Relaxed structures: Zr2RuGa8

In Zr2RuGa8, one Ga atom in 32 (site 2 of 3) was replaced by Cd, In or Sn. All runs used one cell of 44 atoms, in which the atoms and the lattice relaxed.

Cd substituting for Ga (site 2 of 3) in Zr2RuGa8 (P4/mmm), 1 in 32, relaxed in r2SCAN:
{"group": "I4mm", "cell": {"a": 8.33, "c": 21.626}, "sites": [["Cd", "2a", 0, 0, 0.4064], ["Ga", "2a", 0, 0, 0.0947], ["Ga", "2a", 0, 0, 0.5935], ["Ga", "2a", 0, 0, 0.9055], ["Ga", "4b", 0, 0.5, 0.0943], ["Ga", "4b", 0, 0.5, 0.4053], ["Ga", "8d", 0, 0.2503, 0.1871], ["Ga", "8d", 0, 0.2505, 0.6868], ["Ga", "8d", 0, 0.2514, 0.8123], ["Ga", "8d", 0, 0.2532, 0.0011], ["Ga", "8d", 0, 0.2532, 0.3136], ["Ga", "8d", 0, 0.255, 0.4995], ["Ru", "8c", 0.2499, 0.2499, 0.2496], ["Zr", "8c", 0.2423, 0.2423, 0.9064], ["Zr", "8c", 0.2497, 0.2497, 0.5938]]}

Cd substituting for Ga (site 2 of 3) in Zr2RuGa8 (P4/mmm), 1 in 32, relaxed in PBEsol:
{"group": "I4mm", "cell": {"a": 8.287, "c": 21.498}, "sites": [["Cd", "2a", 0, 0, 0.4067], ["Ga", "2a", 0, 0, 0.0941], ["Ga", "2a", 0, 0, 0.5929], ["Ga", "2a", 0, 0, 0.9062], ["Ga", "4b", 0, 0.5, 0.0937], ["Ga", "4b", 0, 0.5, 0.4061], ["Ga", "8d", 0, 0.25, 0.1865], ["Ga", "8d", 0, 0.2503, 0.6863], ["Ga", "8d", 0, 0.251, 0.8128], ["Ga", "8d", 0, 0.2518, 0.0011], ["Ga", "8d", 0, 0.2528, 0.3142], ["Ga", "8d", 0, 0.2542, 0.4995], ["Ru", "8c", 0.2499, 0.2499, 0.2497], ["Zr", "8c", 0.2427, 0.2427, 0.9065], ["Zr", "8c", 0.2495, 0.2495, 0.5937]]}

In substituting for Ga (site 2 of 3) in Zr2RuGa8 (P4/mmm), 1 in 32, relaxed in r2SCAN:
{"group": "I4mm", "cell": {"a": 8.347, "c": 21.62}, "sites": [["Ga", "2a", 0, 0, 0.0945], ["Ga", "2a", 0, 0, 0.5927], ["Ga", "2a", 0, 0, 0.906], ["Ga", "4b", 0, 0.5, 0.0947], ["Ga", "4b", 0, 0.5, 0.4058], ["Ga", "8d", 0, 0.2503, 0.6866], ["Ga", "8d", 0, 0.2504, 0.187], ["Ga", "8d", 0, 0.2506, 0.8123], ["Ga", "8d", 0, 0.2521, 0.0009], ["Ga", "8d", 0, 0.257, 0.3125], ["Ga", "8d", 0, 0.2594, 0.5005], ["In", "2a", 0, 0, 0.4069], ["Ru", "8c", 0.2498, 0.2498, 0.7496], ["Zr", "8c", 0.2438, 0.2438, 0.9063], ["Zr", "8c", 0.25, 0.25, 0.0939]]}

In substituting for Ga (site 2 of 3) in Zr2RuGa8 (P4/mmm), 1 in 32, relaxed in PBEsol:
{"group": "I4mm", "cell": {"a": 8.303, "c": 21.492}, "sites": [["Ga", "2a", 0, 0, 0.0938], ["Ga", "2a", 0, 0, 0.592], ["Ga", "2a", 0, 0, 0.9067], ["Ga", "4b", 0, 0.5, 0.0942], ["Ga", "4b", 0, 0.5, 0.4065], ["Ga", "8d", 0, 0.2499, 0.6861], ["Ga", "8d", 0, 0.2501, 0.8129], ["Ga", "8d", 0, 0.2502, 0.1864], ["Ga", "8d", 0, 0.2508, 0.0009], ["Ga", "8d", 0, 0.2569, 0.3131], ["Ga", "8d", 0, 0.2589, 0.5005], ["In", "2a", 0, 0, 0.4073], ["Ru", "8c", 0.2498, 0.2498, 0.7497], ["Zr", "8c", 0.2442, 0.2442, 0.9063], ["Zr", "8c", 0.2498, 0.2498, 0.5939]]}

Sn substituting for Ga (site 2 of 3) in Zr2RuGa8 (P4/mmm), 1 in 32, relaxed in r2SCAN:
{"group": "I4mm", "cell": {"a": 8.361, "c": 21.606}, "sites": [["Ga", "2a", 0, 0, 0.0941], ["Ga", "2a", 0, 0, 0.5919], ["Ga", "2a", 0, 0, 0.9066], ["Ga", "4b", 0, 0.5, 0.0952], ["Ga", "4b", 0, 0.5, 0.4062], ["Ga", "8d", 0, 0.2494, 0.8124], ["Ga", "8d", 0, 0.2498, 0.6866], ["Ga", "8d", 0, 0.2502, 0.1868], ["Ga", "8d", 0, 0.2511, 0.0007], ["Ga", "8d", 0, 0.2597, 0.3117], ["Ga", "8d", 0, 0.2624, 0.5012], ["Ru", "8c", 0.2496, 0.2496, 0.7497], ["Sn", "2a", 0, 0, 0.4072], ["Zr", "8c", 0.2449, 0.2449, 0.9062], ["Zr", "8c", 0.2498, 0.2498, 0.0941]]}

Sn substituting for Ga (site 2 of 3) in Zr2RuGa8 (P4/mmm), 1 in 32, relaxed in PBEsol:
{"group": "I4mm", "cell": {"a": 8.314, "c": 21.481}, "sites": [["Ga", "2a", 0, 0, 0.0935], ["Ga", "2a", 0, 0, 0.5911], ["Ga", "2a", 0, 0, 0.9071], ["Ga", "4b", 0, 0.5, 0.0947], ["Ga", "4b", 0, 0.5, 0.4068], ["Ga", "8d", 0, 0.2489, 0.813], ["Ga", "8d", 0, 0.2493, 0.686], ["Ga", "8d", 0, 0.2499, 0.1862], ["Ga", "8d", 0, 0.2499, 0.0007], ["Ga", "8d", 0, 0.2596, 0.3123], ["Ga", "8d", 0, 0.2617, 0.5012], ["Ru", "8c", 0.2496, 0.2496, 0.7497], ["Sn", "2a", 0, 0, 0.4078], ["Zr", "8c", 0.2452, 0.2452, 0.9062], ["Zr", "8c", 0.2498, 0.2498, 0.094]]}
